Relaxed structures: R-3c Cr2O3(01-12) on R-3m CdCN2(01-12)

3 cells of Cr2O3(01-12) on 4 of CdCN2(01-12), with [01-1-1] along [01-1-1]; the film is strained by −1.7% and −4.7% in the plane and +3.8% along its normal. The learned potential PET-MAD placed the film on the substrate, for up to three pairs of terminations. DFT then relaxed up to 6 Å on each side of the interface, with the rest of the substrate held and the rest of the film rigid, and the same atoms of each slab alone.

The interface (28 C, 28 Cd, 60 Cr, 56 N and 90 O atoms), relaxed in r2SCAN+rVV10:
262
Lattice="0 5.2726 0 -14.1315 0 0 0 0 50.4" pbc="T T F"
N -12.362 1.879 6.693
N -8.829 1.879 6.693
N -5.296 1.879 6.693
N -1.763 1.879 6.693
C -12.362 0.704 7.005
C -8.829 0.704 7.005
C -5.296 0.704 7.005
C -1.764 0.704 7.005
Cd -14.128 3.27 7.092
Cd -10.595 3.27 7.092
Cd -7.062 3.27 7.092
Cd -3.53 3.27 7.092
N -12.363 4.783 7.342
N -8.83 4.783 7.342
N -5.297 4.783 7.342
N -1.764 4.783 7.342
N -10.6 3.132 9.444
N -7.067 3.132 9.444
N -3.534 3.132 9.444
N -0.001 3.132 9.444
Cd -12.366 4.621 9.781
Cd -8.833 4.621 9.781
Cd -5.3 4.621 9.781
Cd -1.767 4.621 9.781
C -10.599 1.978 9.852
C -7.066 1.978 9.852
C -3.533 1.978 9.852
C 0 1.978 9.852
N -10.598 0.822 10.259
N -7.065 0.822 10.259
N -3.532 0.822 10.259
N 0.001 0.822 10.259
N -12.365 4.309 12.142
N -8.832 4.309 12.142
N -5.299 4.309 12.142
N -1.766 4.309 12.142
Cd -10.599 0.538 12.617
Cd -7.066 0.538 12.617
Cd -3.533 0.538 12.617
Cd 0 0.538 12.617
C -12.365 3.175 12.617
C -8.832 3.175 12.617
C -5.299 3.175 12.617
C -1.766 3.175 12.617
N -12.365 2.04 13.093
N -8.832 2.04 13.093
N -5.299 2.04 13.093
N -1.766 2.04 13.093
N -10.599 0.22 14.963
N -7.066 0.22 14.963
N -3.533 0.22 14.963
N 0 0.22 14.963
Cd -12.365 1.722 15.439
Cd -8.832 1.722 15.439
Cd -5.299 1.722 15.439
Cd -1.766 1.722 15.439
C -10.599 4.358 15.439
C -7.066 4.358 15.439
C -3.533 4.358 15.439
C 0 4.358 15.439
N -10.599 3.224 15.915
N -7.066 3.224 15.915
N -3.533 3.224 15.915
N 0 3.224 15.915
N -12.365 1.403 17.784
N -8.832 1.403 17.784
N -5.299 1.403 17.784
N -1.766 1.403 17.784
C -12.365 0.269 18.26
C -8.832 0.269 18.26
C -5.299 0.269 18.26
C -1.766 0.269 18.26
Cd -10.599 2.905 18.26
Cd -7.066 2.905 18.26
Cd -3.533 2.905 18.26
Cd 0 2.905 18.26
N -12.365 4.407 18.736
N -8.832 4.407 18.736
N -5.299 4.407 18.736
N -1.766 4.407 18.736
N -10.625 2.598 20.637
N -7.067 2.645 20.571
N -3.485 2.654 20.59
N -0.019 2.612 20.712
C -7.021 1.466 20.907
C -10.663 1.428 21.014
Cd -8.831 4.134 21.046
Cd -5.249 4.116 21.006
C -3.492 1.549 21.13
Cd -12.386 4.071 21.127
Cd -1.81 4.161 21.128
N -6.973 0.293 21.245
C -0.023 1.485 21.196
N -10.695 0.263 21.389
N -0.028 0.344 21.666
N -3.502 0.45 21.671
N -8.759 1.468 23.328
N -5.264 3.896 23.288
C -8.701 2.653 23.448
N -2.016 3.829 23.55
N -8.667 3.9 23.478
Cd -7.036 0.099 23.615
N -12.361 3.926 23.71
C -5.506 2.817 23.797
Cd -10.452 5.27 23.794
Cd -0.143 5.193 23.915
Cd -3.72 0.301 24.039
C -1.892 2.704 24.007
C -11.918 2.846 24.157
N -5.732 1.726 24.318
N -1.783 1.567 24.483
N -11.444 1.834 24.612
O -9.882 5.03 26.042
O -4.977 5.038 26
O -8.891 2.392 26.113
O -0.388 5.032 26.088
O -13.62 2.416 26.168
O -4.035 2.385 26.16
Cr -5.686 1.543 26.402
Cr -1.093 1.534 26.509
Cr -10.537 1.557 26.473
Cr -8.27 4.126 26.481
Cr -12.924 4.135 26.6
Cr -3.467 4.11 26.671
O -7.269 0.44 27.031
O -6.653 3.093 27.066
O -12.022 0.444 27.218
O -11.386 3.098 27.23
O -2.583 0.426 27.251
O -1.932 3.077 27.285
Cr -5.816 4.647 27.848
Cr -12.868 1.995 27.94
Cr -8.122 1.983 27.853
Cr -10.505 4.661 27.909
Cr -3.435 1.976 27.971
Cr -1.081 4.65 27.956
O -9.791 1.165 28.33
O -5.128 1.154 28.32
O -8.819 3.804 28.325
O -0.395 1.16 28.37
O -13.556 3.805 28.395
O -4.178 3.782 28.406
O -7.44 1.994 29.737
O -6.479 4.637 29.713
O -12.143 1.995 29.773
O -2.728 1.993 29.791
O -11.176 4.635 29.756
O -1.775 4.637 29.771
Cr -10.476 1.155 30.166
Cr -5.79 1.151 30.16
Cr -1.065 1.155 30.192
Cr -12.827 3.791 30.195
Cr -8.124 3.787 30.159
Cr -3.429 3.788 30.204
O -13.704 0.071 30.909
O -8.989 0.069 30.9
O -4.29 0.075 30.903
O -9.619 2.712 30.897
O -4.921 2.703 30.909
O -0.201 2.712 30.908
Cr -12.849 1.627 31.631
Cr -8.139 1.627 31.631
Cr -3.428 1.627 31.631
Cr -10.477 4.264 31.632
Cr -5.766 4.264 31.632
Cr -1.056 4.264 31.632
O -11.206 0.761 32.03
O -6.495 0.761 32.03
O -1.785 0.761 32.03
O -12.121 3.398 32.03
O -7.41 3.398 32.03
O -2.7 3.398 32.03
O -13.561 1.619 33.464
O -8.851 1.619 33.464
O -4.14 1.619 33.464
O -9.766 4.255 33.465
O -5.055 4.255 33.465
O -0.345 4.255 33.465
Cr -10.495 0.753 33.863
Cr -5.784 0.753 33.863
Cr -1.074 0.753 33.863
Cr -12.832 3.388 33.862
Cr -8.121 3.388 33.862
Cr -3.41 3.388 33.862
O -11.369 2.309 34.628
O -6.658 2.309 34.628
O -1.948 2.309 34.628
O -11.957 4.946 34.628
O -7.247 4.946 34.628
O -2.536 4.946 34.628
Cr -12.832 1.23 35.393
Cr -8.122 1.23 35.393
Cr -3.411 1.23 35.393
Cr -10.494 3.866 35.392
Cr -5.784 3.866 35.392
Cr -1.073 3.866 35.392
O -9.766 0.364 35.791
O -5.055 0.364 35.791
O -0.345 0.364 35.791
O -13.561 2.999 35.791
O -8.851 2.999 35.791
O -4.14 2.999 35.791
O -12.121 1.221 37.226
O -7.41 1.221 37.226
O -2.7 1.221 37.226
O -11.206 3.858 37.225
O -6.495 3.858 37.225
O -1.785 3.858 37.225
Cr -10.476 0.354 37.623
Cr -5.766 0.354 37.623
Cr -1.055 0.354 37.623
Cr -12.85 2.992 37.624
Cr -8.139 2.992 37.624
Cr -3.429 2.992 37.624
O -9.602 1.912 38.389
O -4.892 1.912 38.389
O -0.181 1.912 38.389
O -13.724 4.548 38.389
O -9.014 4.548 38.389
O -4.303 4.548 38.389
Cr -12.861 0.743 39.22
Cr -8.15 0.743 39.22
Cr -3.439 0.743 39.22
Cr -10.465 3.379 39.221
Cr -5.754 3.379 39.221
Cr -1.044 3.379 39.221
O -12.124 2.576 39.585
O -7.414 2.576 39.585
O -2.703 2.576 39.585
O -11.201 5.212 39.586
O -6.49 5.212 39.586
O -1.78 5.212 39.586
O -13.563 0.866 40.993
O -8.852 0.866 40.993
O -4.142 0.866 40.993
O -9.76 3.502 40.993
O -5.049 3.502 40.993
O -0.339 3.502 40.993
Cr -10.53 0.081 41.393
Cr -5.82 0.081 41.393
Cr -1.109 0.081 41.393
Cr -12.793 2.717 41.392
Cr -8.083 2.717 41.392
Cr -3.372 2.717 41.392
O -11.382 1.576 42.238
O -6.671 1.576 42.238
O -1.961 1.576 42.238
O -11.942 4.212 42.239
O -7.231 4.212 42.239
O -2.521 4.212 42.239
Cr -12.975 0.446 42.891
Cr -8.264 0.446 42.891
Cr -3.554 0.446 42.891
Cr -10.348 3.083 42.892
Cr -5.638 3.083 42.892
Cr -0.927 3.083 42.892
O -13.517 2.193 43.323
O -8.806 2.193 43.323
O -4.096 2.193 43.323
O -9.805 4.829 43.323
O -5.095 4.829 43.323
O -0.384 4.829 43.323

The strained slab of R-3c Cr2O3(01-12) alone (60 Cr and 90 O atoms), relaxed in r2SCAN+rVV10:
150
Lattice="0 5.2726 0 -14.1315 0 0 0 0 30.72" pbc="T T F"
O -13.573 2.417 6.83
O -8.863 2.416 6.83
O -4.153 2.417 6.83
O -9.83 5.053 6.83
O -5.121 5.052 6.83
O -0.41 5.053 6.83
Cr -10.434 1.526 7.303
Cr -5.723 1.526 7.303
Cr -1.013 1.526 7.303
Cr -12.971 4.163 7.303
Cr -8.26 4.162 7.303
Cr -3.55 4.163 7.303
O -12.018 0.461 7.914
O -7.308 0.46 7.914
O -2.597 0.46 7.914
O -11.386 3.097 7.914
O -6.676 3.097 7.914
O -1.965 3.097 7.914
Cr -12.864 2.012 8.64
Cr -8.153 2.012 8.64
Cr -3.443 2.012 8.64
Cr -10.541 4.648 8.64
Cr -5.83 4.648 8.641
Cr -1.12 4.648 8.641
O -9.822 1.17 9.103
O -5.112 1.17 9.103
O -0.401 1.17 9.103
O -13.582 3.806 9.103
O -8.872 3.806 9.103
O -4.161 3.806 9.103
O -12.182 2.008 10.497
O -7.472 2.007 10.497
O -2.762 2.007 10.497
O -11.222 4.644 10.497
O -6.511 4.644 10.498
O -1.801 4.644 10.498
Cr -10.531 1.164 10.923
Cr -5.82 1.165 10.923
Cr -1.11 1.165 10.923
Cr -12.874 3.801 10.923
Cr -8.163 3.801 10.923
Cr -3.453 3.801 10.923
O -13.742 0.084 11.646
O -9.032 0.084 11.646
O -4.321 0.084 11.646
O -9.662 2.72 11.646
O -4.952 2.72 11.646
O -0.241 2.72 11.646
Cr -12.888 1.639 12.372
Cr -8.178 1.639 12.372
Cr -3.467 1.639 12.372
Cr -10.516 4.276 12.374
Cr -5.805 4.276 12.374
Cr -1.095 4.276 12.374
O -11.245 0.772 12.771
O -6.534 0.772 12.771
O -1.824 0.772 12.771
O -12.16 3.41 12.771
O -7.449 3.41 12.771
O -2.739 3.41 12.771
O -13.6 1.631 14.205
O -8.89 1.631 14.205
O -4.179 1.631 14.205
O -9.805 4.266 14.206
O -5.094 4.266 14.206
O -0.384 4.266 14.206
Cr -10.534 0.765 14.604
Cr -5.823 0.765 14.604
Cr -1.113 0.765 14.604
Cr -12.87 3.4 14.604
Cr -8.16 3.4 14.604
Cr -3.449 3.4 14.604
O -11.408 2.321 15.369
O -6.697 2.321 15.369
O -1.987 2.321 15.369
O -11.996 4.957 15.37
O -7.286 4.957 15.37
O -2.575 4.957 15.37
Cr -12.871 1.242 16.135
Cr -8.161 1.242 16.135
Cr -3.45 1.242 16.135
Cr -10.533 3.878 16.133
Cr -5.822 3.878 16.133
Cr -1.112 3.878 16.133
O -9.805 0.376 16.532
O -5.094 0.376 16.532
O -0.384 0.376 16.532
O -13.6 3.011 16.532
O -8.89 3.011 16.532
O -4.179 3.011 16.532
O -12.16 1.233 17.967
O -7.449 1.233 17.967
O -2.739 1.233 17.967
O -11.245 3.869 17.966
O -6.534 3.869 17.966
O -1.824 3.869 17.966
Cr -10.515 0.366 18.364
Cr -5.805 0.366 18.364
Cr -1.094 0.366 18.364
Cr -12.889 3.003 18.365
Cr -8.178 3.003 18.365
Cr -3.468 3.003 18.365
O -9.641 1.923 19.131
O -4.931 1.923 19.131
O -0.22 1.923 19.131
O -13.763 4.559 19.13
O -9.052 4.559 19.13
O -4.342 4.559 19.13
Cr -12.899 0.755 19.961
Cr -8.189 0.755 19.961
Cr -3.478 0.755 19.961
Cr -10.504 3.391 19.963
Cr -5.793 3.391 19.963
Cr -1.083 3.391 19.963
O -12.163 2.588 20.327
O -7.453 2.588 20.327
O -2.742 2.588 20.327
O -11.24 5.224 20.327
O -6.529 5.224 20.327
O -1.819 5.224 20.327
O -13.601 0.877 21.734
O -8.891 0.877 21.734
O -4.181 0.877 21.734
O -9.799 3.514 21.734
O -5.088 3.514 21.734
O -0.378 3.514 21.734
Cr -10.569 0.092 22.134
Cr -5.859 0.092 22.134
Cr -1.148 0.092 22.134
Cr -12.832 2.729 22.134
Cr -8.122 2.729 22.134
Cr -3.411 2.729 22.134
O -11.421 1.588 22.979
O -6.71 1.588 22.979
O -2 1.588 22.979
O -11.981 4.224 22.98
O -7.27 4.224 22.98
O -2.56 4.224 22.98
Cr -13.014 0.458 23.633
Cr -8.303 0.458 23.633
Cr -3.593 0.458 23.633
Cr -10.387 3.094 23.633
Cr -5.676 3.094 23.633
Cr -0.966 3.094 23.633
O -13.556 2.204 24.065
O -8.845 2.204 24.065
O -4.135 2.204 24.065
O -9.844 4.841 24.064
O -5.134 4.841 24.064
O -0.423 4.841 24.064
